Relaxed structures from a DFT study of one Cr atom on free-standing pristine monolayer 1H-WS2

They can include metastable forms and reference structures, such as a clean host or a free molecule. Learned potentials proposed many of the starting structures, and made any amorphous part.

A slab (CrS54W27, net moment 4 μB), relaxed in r2SCAN+rVV10:
82
Lattice="14.2655 8.2362 0 -14.2655 8.2362 0 0 0 17" pbc="T T F"
S -1.576 0.921 6.12
S 1.574 0.921 6.12
S -0.001 3.649 6.12
S -6.342 3.663 6.095
S -3.171 3.66 6.105
S 3.168 3.66 6.105
S 6.34 3.663 6.095
S -7.932 6.409 6.095
S -4.759 6.405 6.095
S -1.588 6.398 6.101
S 1.586 6.398 6.101
S 4.757 6.406 6.095
S 7.93 6.409 6.095
S 11.102 6.408 6.101
S -3.172 9.149 6.093
S -0.001 9.145 6.095
S 3.169 9.149 6.093
S -9.517 9.157 6.101
S -6.343 9.153 6.093
S 6.341 9.153 6.093
S 9.515 9.157 6.101
S -4.754 11.897 6.093
S -1.585 11.894 6.095
S 1.582 11.894 6.095
S 4.752 11.898 6.093
S -0.001 14.643 6.105
S 3.161 14.644 6.101
W -3.173 1.834 7.671
W -0.001 1.83 7.693
W 3.171 1.834 7.671
W -7.929 4.577 7.657
W -4.762 4.579 7.661
W -1.591 4.575 7.671
W 1.589 4.575 7.671
W 4.76 4.579 7.661
W 7.927 4.577 7.657
W -9.515 7.323 7.662
W -6.344 7.323 7.657
W -3.175 7.321 7.659
W -0.001 7.317 7.662
W 3.173 7.322 7.659
W 6.342 7.323 7.657
W 9.512 7.323 7.662
W -7.924 10.069 7.659
W -4.756 10.066 7.656
W -1.587 10.063 7.657
W 1.584 10.063 7.657
W 4.754 10.066 7.656
W 7.922 10.069 7.659
W -3.17 12.808 7.659
W -0.001 12.805 7.661
W 3.168 12.808 7.659
W -1.584 15.553 7.671
W 1.581 15.553 7.671
S -6.347 3.663 9.223
S -3.182 3.667 9.236
S 3.18 3.667 9.236
S 6.345 3.663 9.223
S -7.928 6.407 9.222
S -4.762 6.41 9.223
S -1.591 6.414 9.229
S 1.589 6.414 9.228
S 4.76 6.41 9.223
S 7.925 6.407 9.221
S -0.001 9.15 9.222
S -9.502 9.151 9.229
S -6.34 9.152 9.221
S -3.173 9.152 9.221
S 3.171 9.152 9.221
S 6.338 9.152 9.221
S 9.5 9.151 9.228
S -4.756 11.895 9.221
S -1.587 11.89 9.223
S 1.584 11.89 9.223
S 4.754 11.895 9.221
S -3.176 14.634 9.228
S -0.001 14.629 9.236
S 3.174 14.634 9.229
S -0.001 3.692 9.27
S -12.654 9.135 9.27
S 12.652 9.135 9.27
Cr -0.002 1.831 10.907

A slab (CrS54W27, net moment 4 μB), relaxed in r2SCAN+rVV10:
82
Lattice="14.2655 8.2362 0 -14.2655 8.2362 0 0 0 17" pbc="T T F"
S -1.581 0.912 6.036
S 1.579 0.912 6.036
S -6.346 3.663 6.017
S -3.174 3.66 6.019
S -0.001 3.651 6.031
S 3.172 3.66 6.019
S 6.344 3.663 6.018
S -11.105 6.411 6.031
S -7.933 6.409 6.02
S -4.758 6.407 6.016
S -1.586 6.399 6.02
S 1.584 6.399 6.02
S 4.756 6.407 6.016
S 7.93 6.409 6.02
S 11.103 6.411 6.031
S -3.171 9.149 6.015
S -0.001 9.146 6.017
S 3.169 9.149 6.015
S -9.51 9.154 6.019
S -6.339 9.153 6.016
S 6.337 9.152 6.016
S 9.508 9.154 6.019
S -4.75 11.9 6.02
S -1.584 11.894 6.019
S 1.582 11.894 6.018
S 4.748 11.9 6.02
S -0.001 14.648 6.036
W -3.178 1.834 7.578
W -0.001 1.829 7.605
W 3.176 1.834 7.578
W -7.93 4.578 7.582
W -4.761 4.579 7.58
W -1.59 4.572 7.587
W 1.587 4.572 7.587
W 4.759 4.579 7.581
W 7.928 4.578 7.582
W -12.683 7.322 7.605
W -9.513 7.326 7.587
W -6.342 7.323 7.58
W -3.172 7.319 7.58
W -0.001 7.317 7.581
W 3.17 7.319 7.58
W 6.34 7.323 7.58
W 9.511 7.326 7.588
W 12.681 7.322 7.605
W -7.921 10.069 7.581
W -4.754 10.066 7.58
W -1.587 10.061 7.58
W 1.584 10.061 7.58
W 4.752 10.066 7.58
W 7.919 10.069 7.581
W -3.166 12.811 7.587
W -0.001 12.803 7.578
W 3.164 12.811 7.587
S -6.346 3.663 9.144
S -3.18 3.664 9.149
S 3.178 3.664 9.149
S 6.344 3.663 9.144
S -7.926 6.408 9.146
S -4.758 6.408 9.144
S -1.588 6.405 9.145
S 1.586 6.405 9.146
S 4.756 6.408 9.145
S 7.924 6.408 9.146
S -3.172 9.148 9.144
S -0.001 9.146 9.143
S 3.17 9.149 9.144
S -9.504 9.157 9.149
S -6.338 9.152 9.144
S 6.336 9.152 9.145
S 9.502 9.158 9.149
S -4.755 11.895 9.146
S -1.584 11.887 9.148
S 1.582 11.887 9.148
S 4.752 11.895 9.146
S -1.59 0.917 9.182
S 1.588 0.917 9.182
S -0.001 3.668 9.161
S -11.09 6.402 9.16
S 11.088 6.402 9.161
S -0.001 14.638 9.182
Cr 0 0 10.985

A slab (CrS54W27, net moment 4 μB), relaxed in r2SCAN+rVV10:
82
Lattice="14.2655 8.2362 0 -14.2655 8.2362 0 0 0 17" pbc="T T F"
S 1.575 0.91 6.125
S -0.02 3.649 6.109
S 3.15 3.638 6.126
S 6.319 3.649 6.109
S -3.191 3.652 6.098
S -7.954 6.397 6.105
S -4.781 6.398 6.098
S -1.608 6.394 6.098
S 1.563 6.386 6.105
S 4.737 6.386 6.105
S 7.908 6.394 6.098
S 11.081 6.398 6.098
S -9.541 9.146 6.125
S -6.367 9.146 6.105
S -3.192 9.142 6.096
S -0.021 9.138 6.096
S 3.15 9.133 6.099
S 6.32 9.138 6.096
S 9.492 9.142 6.096
S 12.666 9.146 6.104
S -4.775 11.888 6.098
S -1.603 11.886 6.096
S 1.567 11.883 6.098
S 4.733 11.883 6.098
S 7.903 11.887 6.096
S -0.012 14.633 6.104
S 3.15 14.632 6.109
W -0.023 1.824 7.675
W 3.15 1.819 7.699
W -4.779 4.566 7.66
W -1.611 4.568 7.665
W 1.56 4.564 7.676
W 4.74 4.564 7.676
W 7.911 4.568 7.664
W -9.534 7.306 7.676
W -6.364 7.312 7.666
W -3.193 7.312 7.66
W -0.024 7.311 7.663
W 3.15 7.306 7.666
W 6.324 7.31 7.663
W 9.493 7.312 7.66
W 12.663 7.312 7.665
W -7.943 10.06 7.676
W -4.773 10.059 7.663
W -1.605 10.055 7.659
W 1.564 10.052 7.66
W 4.735 10.052 7.66
W 7.905 10.055 7.659
W 11.072 10.058 7.662
W -3.187 12.802 7.66
W -0.019 12.797 7.662
W 3.15 12.794 7.665
W 6.318 12.797 7.663
W 1.567 15.541 7.675
S -3.197 3.652 9.226
S -0.032 3.656 9.241
S 6.332 3.656 9.24
S -7.94 6.386 9.232
S -4.777 6.395 9.225
S -1.611 6.399 9.227
S 1.56 6.403 9.232
S 4.74 6.403 9.232
S 7.911 6.399 9.226
S 11.076 6.396 9.224
S -6.35 9.14 9.232
S -3.189 9.141 9.224
S -0.022 9.141 9.224
S 3.15 9.139 9.225
S 6.322 9.141 9.224
S 9.488 9.141 9.224
S 12.65 9.14 9.232
S -4.769 11.889 9.227
S -1.605 11.883 9.224
S 1.564 11.878 9.227
S 4.735 11.878 9.227
S 7.905 11.883 9.224
S -0.026 14.622 9.232
S 3.15 14.618 9.241
S 1.534 0.886 9.275
S 3.15 3.683 9.276
S -9.501 9.123 9.276
Cr 3.144 1.816 10.904

A slab (CrS54W27, net moment 4 μB), relaxed in r2SCAN+rVV10:
82
Lattice="14.2655 8.2362 0 -14.2655 8.2362 0 0 0 17" pbc="T T F"
S -6.347 3.664 6.02
S -3.173 3.661 6.015
S -0.001 3.653 6.02
S 3.169 3.653 6.02
S 6.341 3.661 6.015
S -7.925 6.409 6.018
S -4.754 6.407 6.015
S -1.586 6.404 6.015
S 1.584 6.4 6.017
S 4.754 6.404 6.015
S 7.922 6.407 6.015
S 11.093 6.409 6.018
S -12.682 9.141 6.03
S 0.001 9.149 6.018
S 3.167 9.149 6.018
S -9.508 9.151 6.018
S -6.337 9.154 6.017
S -3.165 9.155 6.02
S 6.333 9.155 6.02
S 9.504 9.154 6.017
S 12.676 9.151 6.018
S -4.75 11.9 6.02
S -1.577 11.902 6.03
S 1.584 11.903 6.036
S 4.745 11.902 6.03
S 0.004 14.639 6.036
S 3.163 14.639 6.036
W -3.176 1.833 7.58
W -0.005 1.826 7.587
W -7.928 4.581 7.587
W -4.757 4.577 7.58
W -1.587 4.574 7.58
W 1.584 4.571 7.581
W 4.755 4.574 7.58
W 7.925 4.577 7.58
W -9.504 7.325 7.578
W -6.336 7.323 7.58
W -3.169 7.321 7.58
W -0.002 7.315 7.58
W 3.17 7.315 7.58
W 6.337 7.321 7.58
W 9.504 7.323 7.58
W 12.672 7.325 7.578
W -11.093 10.062 7.587
W -7.922 10.069 7.58
W -4.753 10.068 7.581
W -1.581 10.065 7.587
W 1.584 10.058 7.578
W 4.749 10.065 7.587
W 7.921 10.068 7.581
W -3.169 12.817 7.587
W 0 12.812 7.605
W 3.168 12.813 7.605
W 1.584 15.555 7.605
S -6.341 3.662 9.145
S -3.173 3.662 9.144
S -0.003 3.66 9.145
S 3.171 3.66 9.145
S 6.341 3.663 9.144
S -7.919 6.412 9.148
S -4.753 6.407 9.144
S -1.587 6.403 9.144
S 1.584 6.401 9.143
S 4.755 6.403 9.144
S 7.921 6.406 9.144
S 11.087 6.412 9.148
S -3.17 9.15 9.145
S 0.001 9.141 9.148
S 3.167 9.142 9.148
S 6.338 9.15 9.145
S -9.502 9.155 9.148
S -6.337 9.154 9.143
S 9.505 9.154 9.143
S 12.67 9.155 9.148
S -4.757 11.899 9.145
S 1.584 0.923 9.16
S -11.092 6.408 9.183
S -1.593 11.893 9.16
S 1.584 11.892 9.183
S 4.761 11.893 9.16
S -0.005 14.644 9.183
Cr 1.584 13.726 10.985

A slab (CrS54W27), relaxed in r2SCAN+rVV10:
82
Lattice="14.2655 8.2362 0 -14.2655 8.2362 0 0 0 17" pbc="T T F"
S 1.592 0.95 5.896
S -11.071 6.398 5.907
S -9.496 9.145 5.949
S 0.012 9.141 5.949
S -1.613 11.872 5.896
S 1.603 11.879 5.907
S 0.014 14.633 5.884
S -3.164 3.639 5.973
S 0 3.658 5.954
S 3.183 3.672 5.95
S -7.924 6.405 5.967
S -4.754 6.391 5.971
S -1.583 6.395 5.962
S 1.595 6.406 5.96
S 4.769 6.411 5.971
S 7.947 6.41 5.973
S -6.336 9.142 5.96
S -3.174 9.134 5.95
S 3.172 9.149 5.966
S 6.351 9.149 5.977
S 9.524 9.143 5.98
S 12.686 9.095 5.968
S -7.916 11.899 5.962
S -4.754 11.897 5.954
S 4.763 11.892 5.964
S 7.932 11.888 5.977
S -3.12 14.664 5.968
W -12.684 7.337 7.414
W -0.017 12.806 7.414
W 0.012 1.809 7.501
W -7.926 4.575 7.533
W -4.747 4.563 7.538
W -1.578 4.565 7.527
W 1.592 4.571 7.517
W 4.763 4.575 7.525
W -9.522 7.323 7.513
W -6.338 7.316 7.531
W -3.166 7.314 7.526
W 0.005 7.316 7.521
W 3.175 7.321 7.531
W 6.355 7.319 7.538
W 9.54 7.315 7.537
W 11.115 10.042 7.537
W -11.092 10.064 7.497
W -7.919 10.064 7.521
W -4.748 10.062 7.517
W -1.582 10.063 7.497
W 1.577 10.075 7.513
W 4.754 10.066 7.533
W 7.935 10.06 7.543
W -6.328 12.81 7.527
W -3.147 12.811 7.501
W 3.152 12.822 7.49
W -1.487 15.5 7.534
S -12.687 9.112 9.039
S -1.555 11.921 9.039
S -3.152 3.643 9.097
S 0.011 3.638 9.076
S 3.172 3.647 9.077
S -7.939 6.41 9.088
S -4.749 6.401 9.094
S -1.578 6.399 9.087
S 1.587 6.398 9.086
S 4.762 6.402 9.094
S 7.949 6.398 9.097
S 9.53 9.139 9.105
S 12.732 9.101 9.079
S -9.516 9.154 9.074
S -6.333 9.152 9.086
S -3.158 9.156 9.078
S -0.006 9.154 9.073
S 3.159 9.16 9.088
S 6.342 9.151 9.101
S -7.917 11.893 9.087
S -4.731 11.897 9.076
S 4.732 11.909 9.079
S 7.926 11.894 9.101
S 1.543 11.96 9.078
S -3.101 14.621 9.079
S 3.094 14.646 9.078
Cr 0.692 14.242 9.617
S -0.508 14.933 11.116

A slab (CrS54W27), relaxed in r2SCAN+rVV10:
82
Lattice="14.2655 8.2362 0 -14.2655 8.2362 0 0 0 17" pbc="T T F"
S -1.798 11.774 6.806
S 1.586 1.133 6.866
S -6.273 3.631 6.945
S -3.149 3.661 6.942
S -0.011 3.736 6.945
S 3.177 3.733 6.946
S 6.309 3.657 6.94
S -4.774 6.383 6.94
S -1.599 6.424 6.937
S 1.586 6.442 6.948
S 4.766 6.425 6.942
S 7.933 6.385 6.937
S -6.382 9.128 6.944
S -3.239 9.098 6.925
S 6.4 9.104 6.944
S 9.542 9.135 6.948
S -0.013 9.151 6.936
S 4.946 11.788 6.864
S -4.837 11.865 6.925
S -3.178 14.632 6.936
S -1.572 0.933 6.952
S -7.935 6.385 6.962
S -9.534 9.154 6.963
S 3.191 9.155 6.951
S 1.597 11.908 7.015
S 0.013 14.645 7.017
S 3.136 14.62 7.018
W -3.149 1.837 8.513
W 0 1.931 8.523
W 3.166 1.927 8.523
W -4.723 4.562 8.512
W -1.592 4.614 8.511
W 1.582 4.629 8.515
W 4.758 4.611 8.512
W 7.89 4.559 8.504
W -9.496 7.33 8.534
W -6.352 7.297 8.512
W -3.203 7.3 8.504
W -0.018 7.34 8.506
W 3.186 7.337 8.513
W 6.369 7.297 8.511
W 9.516 7.297 8.505
W 12.652 7.337 8.507
W -12.695 7.766 8.545
W -4.802 10.04 8.499
W -1.67 10.02 8.486
W 1.584 10.036 8.506
W 4.842 10.018 8.521
W 7.97 10.038 8.514
W -7.952 10.069 8.512
W -0.39 12.589 8.451
W 3.548 12.579 8.541
W -3.254 12.763 8.486
W 6.422 12.761 8.521
Cr 1.576 13.723 8.543
S 1.632 11.911 10.025
S 3.159 14.634 10.048
S 0.032 14.675 10.023
S -1.577 0.929 10.076
S -6.264 3.629 10.087
S -3.148 3.664 10.082
S -0.015 3.746 10.088
S 3.18 3.744 10.087
S 6.319 3.66 10.079
S -7.917 6.39 10.084
S -4.766 6.389 10.079
S -1.601 6.432 10.077
S 1.581 6.448 10.075
S 4.768 6.425 10.082
S 7.939 6.38 10.076
S -6.369 9.135 10.071
S -3.228 9.111 10.067
S 6.406 9.097 10.087
S 9.544 9.128 10.074
S -9.52 9.167 10.085
S -0.024 9.162 10.062
S 3.186 9.154 10.075
S -1.762 11.795 10.139
S -4.82 11.868 10.067
S -3.175 14.617 10.062
S 1.583 1.16 10.194
S 4.965 11.774 10.192

A slab (CrS54W27), relaxed in r2SCAN+rVV10:
82
Lattice="14.2655 8.2362 0 -14.2655 8.2362 0 0 0 17" pbc="T T F"
S -0.002 3.905 6.806
S -10.885 6.283 6.805
S 6.311 3.644 6.928
S -3.161 3.674 6.924
S 3.16 3.676 6.915
S 10.918 6.304 6.861
S -7.849 6.374 6.912
S -4.732 6.409 6.917
S 4.734 6.406 6.92
S 7.861 6.377 6.932
S -1.6 6.491 6.912
S 1.595 6.489 6.912
S -9.503 9.136 6.914
S -6.351 9.134 6.92
S 6.354 9.125 6.923
S 9.506 9.126 6.937
S -3.186 9.177 6.923
S -0.004 9.193 6.925
S 3.183 9.17 6.917
S 4.821 11.842 6.911
S -4.813 11.856 6.932
S -1.61 11.907 6.937
S 1.601 11.899 6.924
S 7.959 11.873 6.924
S -1.55 0.948 6.977
S 1.573 0.909 6.952
S 0.045 14.656 6.977
W -3.198 1.845 8.493
W 3.185 1.839 8.465
W -0.013 2.275 8.457
W 7.878 4.549 8.5
W -4.733 4.582 8.486
W 4.729 4.579 8.487
W -1.584 4.676 8.477
W 1.581 4.672 8.477
W 12.29 7.096 8.55
W -9.429 7.271 8.477
W -6.308 7.307 8.486
W 6.305 7.305 8.495
W 9.426 7.272 8.514
W -3.177 7.359 8.488
W -0.002 7.375 8.485
W 3.174 7.356 8.486
Cr 14.256 8.231 8.459
W -7.937 10.043 8.487
W -4.788 10.045 8.495
W 4.784 10.042 8.488
W 7.932 10.042 8.493
W -1.604 10.085 8.494
W 1.601 10.083 8.486
W -3.255 12.765 8.514
W -0.002 12.781 8.493
W 3.257 12.763 8.477
W 6.385 12.784 8.484
W 1.963 15.324 8.456
S -1.571 0.919 9.985
S 1.55 0.897 9.983
S -3.157 3.678 10.048
S 3.147 3.663 10.037
S -9.52 9.131 10.036
S 1.607 11.9 10.048
S 0.009 14.653 9.984
S -6.309 3.645 10.051
S 6.298 3.637 10.055
S 0.001 3.88 10.135
S -10.906 6.298 10.134
S -7.859 6.376 10.053
S -4.734 6.407 10.057
S 4.724 6.402 10.059
S 7.843 6.374 10.074
S -1.596 6.482 10.055
S 1.592 6.479 10.054
S -6.359 9.127 10.059
S 6.348 9.131 10.062
S 9.502 9.142 10.063
S -3.185 9.169 10.062
S 0.002 9.187 10.051
S 3.181 9.17 10.057
S -4.824 11.843 10.075
S -1.598 11.896 10.063
S 4.815 11.85 10.055
S 10.88 6.282 10.194

A slab (CrS54W27), relaxed in r2SCAN+rVV10:
82
Lattice="14.2655 8.2362 0 -14.2655 8.2362 0 0 0 17" pbc="T T F"
S -12.169 9.429 5.883
Cr 0.881 0.532 7.384
S -1.513 0.917 7.922
S 3.115 3.61 7.921
S 6.318 3.648 7.896
S -3.166 3.664 7.927
S -7.952 6.407 7.924
S -4.766 6.402 7.914
S -1.589 6.392 7.924
S 1.572 6.383 7.925
S 4.735 6.388 7.904
S 7.922 6.404 7.9
S 11.117 6.418 7.922
S -9.581 9.131 7.922
S -6.366 9.144 7.904
S -3.179 9.148 7.907
S -0.004 9.144 7.915
S 3.16 9.145 7.914
S 6.332 9.146 7.906
S 9.522 9.156 7.913
S -4.759 11.896 7.9
S -1.576 11.906 7.913
S 1.588 11.9 7.927
S 4.741 11.901 7.923
S 7.916 11.898 7.914
S 0.042 14.705 7.922
S 0.004 3.62 7.963
S -11.127 6.429 7.96
W -3.16 1.833 9.487
W 3.07 1.773 9.467
W -4.764 4.573 9.48
W -1.591 4.574 9.504
W 1.571 4.555 9.5
W 4.733 4.551 9.464
W 7.913 4.569 9.458
W -9.536 7.32 9.499
W -6.355 7.319 9.474
W -3.18 7.32 9.475
W -0.009 7.316 9.484
W 3.161 7.31 9.474
W 6.33 7.308 9.463
W 9.51 7.321 9.468
W 12.697 7.331 9.51
W -7.957 10.06 9.464
W -4.772 10.064 9.463
W -1.592 10.066 9.47
W 1.578 10.062 9.48
W 4.749 10.059 9.475
W 7.921 10.062 9.469
W -3.172 12.811 9.468
W 0.005 12.821 9.488
W 3.165 12.809 9.503
W 6.331 12.807 9.483
W 0 1.845 9.59
W -12.665 7.316 9.584
S 3.163 3.605 11.033
S 6.324 3.652 11.021
S -7.929 6.406 11.046
S -4.767 6.408 11.039
S 1.583 6.404 11.047
S 4.747 6.384 11.027
S 7.917 6.397 11.023
S 11.086 6.401 11.037
S 3.165 9.141 11.038
S 6.336 9.136 11.03
S -9.563 9.173 11.032
S -6.364 9.155 11.028
S -3.186 9.157 11.03
S -0.012 9.151 11.041
S 9.506 9.15 11.034
S -4.768 11.895 11.023
S -1.589 11.895 11.034
S 4.757 11.879 11.05
S 7.918 11.887 11.04
S 1.569 0.905 11.117
S -3.187 3.655 11.052
S -0.009 3.696 11.106
S -1.6 6.417 11.051
S 12.652 9.142 11.094
S 1.571 11.887 11.051
S -0.019 14.625 11.092
S 3.195 14.618 11.103

A slab (CrS54W27), relaxed in r2SCAN+rVV10:
82
Lattice="14.2655 8.2362 0 -14.2655 8.2362 0 0 0 17" pbc="T T F"
S -1.579 0.919 6.121
S 1.571 0.919 6.12
S -0.004 3.647 6.12
S -3.173 3.659 6.104
S 3.165 3.659 6.105
S 6.337 3.662 6.095
S -7.935 6.408 6.095
S -4.762 6.404 6.095
S -1.591 6.396 6.1
S 1.583 6.396 6.101
S 4.754 6.404 6.095
S 7.927 6.408 6.095
S 11.1 6.407 6.1
S -3.175 9.147 6.092
S -0.004 9.143 6.095
S 3.167 9.147 6.092
S -9.52 9.156 6.101
S -6.346 9.151 6.092
S 6.338 9.151 6.092
S 9.513 9.155 6.1
S -4.757 11.896 6.092
S -1.587 11.893 6.095
S 1.58 11.893 6.095
S 4.749 11.896 6.092
S 7.92 11.898 6.095
S -0.004 14.641 6.104
S 3.158 14.643 6.1
W -3.176 1.833 7.671
W -0.004 1.829 7.693
W 3.168 1.833 7.671
W -4.765 4.577 7.661
W -1.594 4.574 7.671
W 1.586 4.574 7.671
W 4.757 4.577 7.661
W 7.925 4.576 7.657
W -9.518 7.322 7.662
W -6.347 7.322 7.657
W -3.178 7.32 7.659
W -0.004 7.315 7.662
W 3.17 7.32 7.659
W 6.339 7.322 7.657
W 9.51 7.322 7.662
W -7.927 10.068 7.659
W -4.759 10.065 7.655
W -1.589 10.061 7.657
W 1.582 10.061 7.657
W 4.751 10.065 7.655
W 7.919 10.068 7.659
W -3.172 12.807 7.659
W -0.004 12.804 7.661
W 3.165 12.807 7.659
W 6.333 12.812 7.657
W -1.586 15.552 7.671
W 1.578 15.552 7.671
S -3.185 3.665 9.236
S 3.177 3.665 9.236
S 6.343 3.662 9.223
S -7.931 6.405 9.221
S -4.765 6.408 9.223
S -1.594 6.412 9.228
S 1.586 6.412 9.228
S 4.757 6.408 9.223
S 7.923 6.405 9.221
S -9.505 9.15 9.228
S -0.004 9.148 9.221
S 9.497 9.15 9.228
S -6.343 9.151 9.221
S -3.176 9.15 9.221
S 3.168 9.15 9.221
S 6.335 9.151 9.221
S -4.758 11.893 9.221
S -1.589 11.888 9.223
S 1.582 11.888 9.223
S 4.751 11.893 9.221
S 7.915 11.898 9.223
S -3.178 14.632 9.228
S -0.004 14.628 9.236
S 3.171 14.632 9.228
S -0.004 3.69 9.271
S -12.657 9.134 9.271
S 12.649 9.134 9.27
Cr -0.004 1.829 10.908

A slab (CrS54W27, net moment 4 μB), relaxed in r2SCAN+rVV10:
82
Lattice="14.2655 8.2362 0 -14.2655 8.2362 0 0 0 17" pbc="T T F"
Cr -1.579 2.734 6.015
S -3.167 3.654 7.82
S 0.01 3.654 7.821
S -1.578 6.405 7.841
S -12.668 9.14 7.842
S 9.51 9.139 7.841
S 12.688 9.139 7.821
S 3.183 3.659 7.853
S -7.923 6.4 7.857
S -4.758 6.401 7.852
S 1.6 6.401 7.853
S 4.766 6.4 7.857
S 7.933 6.397 7.855
S -9.504 9.145 7.855
S -6.336 9.145 7.856
S -3.166 9.143 7.855
S 0.008 9.143 7.855
S 3.178 9.145 7.856
S 6.346 9.145 7.855
S -7.916 11.889 7.856
S -4.749 11.886 7.856
S -1.579 11.884 7.857
S 1.592 11.886 7.856
S 4.759 11.889 7.856
S 7.925 11.895 7.852
S -3.161 14.625 7.853
S 0.004 14.625 7.853
S 3.175 14.633 7.855
W 0.005 1.823 9.398
W -4.756 4.572 9.423
W -1.579 4.566 9.397
W 1.598 4.572 9.424
W 4.767 4.57 9.42
W -9.507 7.315 9.419
W -6.338 7.316 9.42
W -3.167 7.309 9.413
W 0.01 7.309 9.414
W 3.181 7.316 9.42
W 6.35 7.315 9.419
W 9.522 7.312 9.414
W -11.091 10.063 9.414
W -7.92 10.06 9.42
W -4.75 10.057 9.42
W -1.579 10.054 9.419
W 1.593 10.057 9.42
W 4.762 10.06 9.42
W 7.933 10.063 9.413
W 11.103 10.059 9.397
W -6.332 12.804 9.42
W -3.164 12.798 9.42
W 0.007 12.798 9.421
W 3.175 12.804 9.42
W 6.342 12.806 9.42
W -1.579 15.541 9.424
W 1.586 15.548 9.415
S -1.579 0.913 10.968
S -3.159 3.65 10.966
S 0.001 3.65 10.967
S 3.178 3.655 10.983
S -7.923 6.401 10.983
S -4.752 6.398 10.982
S -1.579 6.389 10.971
S 1.595 6.398 10.982
S 4.766 6.401 10.983
S 7.937 6.401 10.981
S -12.682 9.148 10.972
S -9.509 9.147 10.981
S -6.336 9.144 10.985
S -3.164 9.137 10.98
S 0.007 9.137 10.981
S 3.179 9.145 10.985
S 6.352 9.147 10.98
S 9.524 9.148 10.971
S -7.917 11.89 10.985
S -4.749 11.886 10.985
S -1.579 11.883 10.984
S 1.592 11.886 10.985
S 4.76 11.89 10.985
S 7.93 11.892 10.982
S -3.163 14.631 10.983
S 0.005 14.631 10.983
S 3.171 14.637 10.981

A slab (CrS54W27, net moment 4 μB), relaxed in r2SCAN+rVV10:
82
Lattice="14.2655 8.2362 0 -14.2655 8.2362 0 0 0 17" pbc="T T F"
Cr -14.256 8.24 6.015
S -1.582 0.921 7.819
S 1.594 0.921 7.819
S 0.006 3.672 7.841
S -11.083 6.406 7.841
S 11.095 6.406 7.841
S 0.006 14.643 7.82
S -6.339 3.667 7.857
S -3.173 3.668 7.852
S 3.185 3.668 7.853
S 6.351 3.667 7.857
S -7.919 6.412 7.855
S -4.751 6.412 7.856
S -1.581 6.41 7.855
S 1.593 6.409 7.855
S 4.763 6.412 7.856
S 7.931 6.412 7.855
S -9.497 9.162 7.853
S -6.332 9.156 7.856
S -3.165 9.153 7.857
S 0.006 9.151 7.857
S 3.177 9.153 7.856
S 6.343 9.156 7.856
S 9.509 9.162 7.852
S -4.748 11.9 7.855
S -1.577 11.892 7.853
S 1.589 11.892 7.853
S 4.759 11.9 7.855
W -3.171 1.839 9.423
W 0.006 1.833 9.397
W 3.183 1.839 9.423
W -7.923 4.582 9.419
W -4.754 4.583 9.42
W -1.583 4.576 9.414
W 1.594 4.576 9.414
W 4.766 4.583 9.421
W 7.935 4.582 9.419
W -12.676 7.326 9.397
W -9.506 7.33 9.414
W -6.335 7.327 9.421
W -3.165 7.324 9.421
W 0.006 7.321 9.419
W 3.177 7.324 9.421
W 6.347 7.327 9.421
W 9.518 7.33 9.414
W 12.688 7.326 9.396
W -7.914 10.073 9.421
W -4.747 10.071 9.421
W -1.58 10.065 9.421
W 1.592 10.065 9.421
W 4.759 10.07 9.42
W 7.926 10.073 9.42
W -3.159 12.815 9.414
W 0.006 12.808 9.423
W 3.171 12.815 9.414
S -1.574 0.916 10.966
S 1.586 0.916 10.966
S -6.339 3.668 10.983
S -3.168 3.665 10.982
S 0.006 3.655 10.971
S 3.179 3.665 10.982
S 6.351 3.668 10.984
S -11.097 6.415 10.971
S -7.925 6.414 10.981
S -4.751 6.411 10.985
S -1.579 6.403 10.981
S 1.591 6.403 10.981
S 4.763 6.411 10.985
S 7.937 6.414 10.981
S 11.11 6.415 10.971
S 0.006 9.15 10.984
S -9.503 9.158 10.982
S -6.332 9.157 10.985
S -3.164 9.153 10.985
S 3.176 9.153 10.985
S 6.344 9.157 10.985
S 9.515 9.159 10.982
S -4.743 11.904 10.981
S -1.578 11.898 10.983
S 1.589 11.898 10.982
S 4.755 11.904 10.981
S 0.006 14.652 10.966

A slab (CrS54W27, net moment 2 μB), relaxed in r2SCAN+rVV10:
82
Lattice="14.2655 8.2362 0 -14.2655 8.2362 0 0 0 17" pbc="T T F"
S -0.008 4.013 6.748
S -12.387 8.982 6.748
S 12.371 8.981 6.748
S -3.194 3.673 6.999
S 3.177 3.673 6.999
S 6.337 3.662 7.004
S -7.914 6.399 7.004
S -4.764 6.416 7.004
S 4.748 6.416 7.004
S 7.898 6.399 7.004
S -1.616 6.471 7
S 1.599 6.471 7
S -9.454 9.144 7
S -6.332 9.149 7.01
S 6.316 9.149 7.01
S 9.438 9.144 7
S -3.181 9.173 7.01
S -0.009 9.178 7.004
S 3.164 9.173 7.01
S -4.777 11.89 7.01
S -1.598 11.897 7.004
S 1.581 11.897 7.004
S 4.76 11.89 7.01
S 7.911 11.898 7.004
S -3.22 14.596 7
S -0.008 14.629 6.999
S 3.204 14.596 7
W -0.008 1.834 7.397
W -1.596 4.622 8.537
W 1.579 4.622 8.537
W 12.636 7.301 8.537
W -11.066 10.051 8.537
W 11.049 10.051 8.537
W 1.612 15.538 8.537
W -7.926 4.576 8.575
W -4.766 4.581 8.562
W 4.75 4.581 8.562
W 7.909 4.576 8.575
W -9.493 7.311 8.564
W -6.341 7.32 8.575
W -3.188 7.347 8.571
W 3.171 7.347 8.571
W 6.324 7.32 8.575
W 9.477 7.311 8.564
W -0.008 7.354 8.564
W -7.91 10.068 8.571
W -4.764 10.071 8.579
W -1.593 10.079 8.575
W 1.576 10.079 8.575
W 4.747 10.071 8.579
W 7.893 10.067 8.571
W -3.193 12.797 8.571
W -0.008 12.813 8.562
W 3.176 12.797 8.571
Cr -0.008 1.835 9.543
S -6.342 3.663 10.136
S -3.168 3.658 10.091
S 3.151 3.659 10.091
S 6.325 3.663 10.136
S -7.923 6.404 10.14
S -4.759 6.405 10.136
S -1.606 6.435 10.118
S 1.589 6.435 10.118
S 4.742 6.405 10.136
S 7.907 6.404 10.14
S -6.34 9.149 10.142
S 6.324 9.149 10.142
S -9.491 9.154 10.118
S -3.177 9.166 10.142
S -0.009 9.167 10.14
S 3.16 9.166 10.142
S 9.474 9.154 10.118
S -4.774 11.897 10.142
S -1.591 11.907 10.136
S 1.574 11.908 10.136
S 4.757 11.897 10.142
S -3.194 14.623 10.118
S 3.177 14.623 10.118
S -0.008 14.658 10.091
S -0.009 3.9 10.252
S -12.485 9.038 10.252
S 12.469 9.038 10.252
